Relaxed crystal structures

Ca3Zn4 (Immm), relaxed in r2SCAN:
{"group": "Immm", "cell": {"a": 4.016, "b": 4.418, "c": 19.148}, "sites": [["Ca", "2a", 0, 0, 0], ["Ca", "4j", 0.5, 0, 0.3131], ["Zn", "4i", 0, 0, 0.4348], ["Zn", "4j", 0.5, 0, 0.1343]]}

LaCuZn (Pnma), relaxed in r2SCAN:
{"group": "Pnma", "cell": {"a": 7.317, "b": 4.568, "c": 7.48}, "sites": [["La", "4c", 0.0209, 0.25, 0.7046], ["Cu", "4c", 0.3059, 0.25, 0.416], ["Zn", "4c", 0.1826, 0.25, 0.0858]]}

ThCu2Zn2 (I4/mmm), relaxed in r2SCAN:
{"group": "I4/mmm", "cell": {"a": 3.96, "c": 11.103}, "sites": [["Th", "2a", 0, 0, 0], ["Zn", "4d", 0, 0.5, 0.25], ["Cu", "4e", 0, 0, 0.3897]]}

ThCu2Zn3 (P6/mmm), relaxed in r2SCAN:
{"group": "P6/mmm", "cell": {"a": 5.199, "c": 4.197}, "sites": [["Th", "1a", 0, 0, 0], ["Cu", "2c", "1/3", "2/3", 0], ["Zn", "3g", 0.5, 0, 0.5]]}

NdCuZn (Pnma), relaxed in r2SCAN:
{"group": "Pnma", "cell": {"a": 7.168, "b": 4.499, "c": 7.383}, "sites": [["Nd", "4c", 0.0195, 0.25, 0.7041], ["Cu", "4c", 0.3049, 0.25, 0.4163], ["Zn", "4c", 0.1843, 0.25, 0.0858]]}

Ba2Zn (I4/mmm), relaxed in PBEsol:
{"group": "I4/mmm", "cell": {"a": 4.058, "c": 14.635}, "sites": [["Zn", "2a", 0, 0, 0], ["Ba", "4e", 0, 0, 0.3728]]}

Ba5Zn3 (I4/mcm), relaxed in PBEsol:
{"group": "I4/mcm", "cell": {"a": 8.194, "c": 18.094}, "sites": [["Ba", "4c", 0, 0, 0], ["Ba", "16l", 0.1797, 0.6797, 0.148], ["Zn", "4a", 0, 0, 0.25], ["Zn", "8h", 0.3929, 0.8929, 0]]}

Ba2CaZn2 (I4/mmm), relaxed in r2SCAN:
{"group": "I4/mmm", "cell": {"a": 3.949, "c": 22.533}, "sites": [["Ca", "2a", 0, 0, 0], ["Zn", "4e", 0, 0, 0.4312], ["Ba", "4e", 0, 0, 0.163]]}

Sr2CaZn2 (I4/mmm), relaxed in r2SCAN:
{"group": "I4/mmm", "cell": {"a": 3.845, "c": 21.625}, "sites": [["Ca", "2a", 0, 0, 0], ["Zn", "4e", 0, 0, 0.4227], ["Sr", "4e", 0, 0, 0.1682]]}

Ba2EuZn2 (I4/mmm), relaxed in r2SCAN:
{"group": "I4/mmm", "cell": {"a": 3.987, "c": 22.575}, "sites": [["Eu", "2a", 0, 0, 0], ["Zn", "4e", 0, 0, 0.4296], ["Ba", "4e", 0, 0, 0.1632]]}

BaCaZn (P4/nmm), relaxed in r2SCAN:
{"group": "P4/nmm", "origin": 2, "cell": {"a": 3.922, "c": 14.122}, "sites": [["Ca", "2c", 0.25, 0.25, 0.1], ["Zn", "2c", 0.25, 0.25, 0.7901], ["Ba", "2c", 0.25, 0.25, 0.3607]]}

BaCaZn (Cmcm), relaxed in r2SCAN:
{"group": "Cmcm", "cell": {"a": 4.477, "b": 23.496, "c": 4.456}, "sites": [["Ba", "4c", 0, 0.1782, 0.25], ["Ca", "4c", 0, 0.4366, 0.25], ["Zn", "4c", 0, 0.0296, 0.25]]}

BaCaZn (P-3m1), relaxed in r2SCAN:
{"group": "P-3m1", "cell": {"a": 4.433, "c": 14.487}, "sites": [["Ca", "2c", 0, 0, 0.1269], ["Zn", "2d", "1/3", "2/3", -0.0006], ["Ba", "2d", "1/3", "2/3", 0.3652]]}

Ba2EuZn2 (Cmcm), relaxed in r2SCAN:
{"group": "Cmcm", "cell": {"a": 4.131, "b": 42.845, "c": 4.238}, "sites": [["Zn", "4c", 0, 0.0171, 0.25], ["Eu", "4c", 0, 0.4573, 0.25], ["Ba", "4c", 0, 0.1162, 0.25], ["Zn", "4c", 0, 0.3391, 0.25], ["Ba", "4c", 0, 0.2055, 0.25]]}
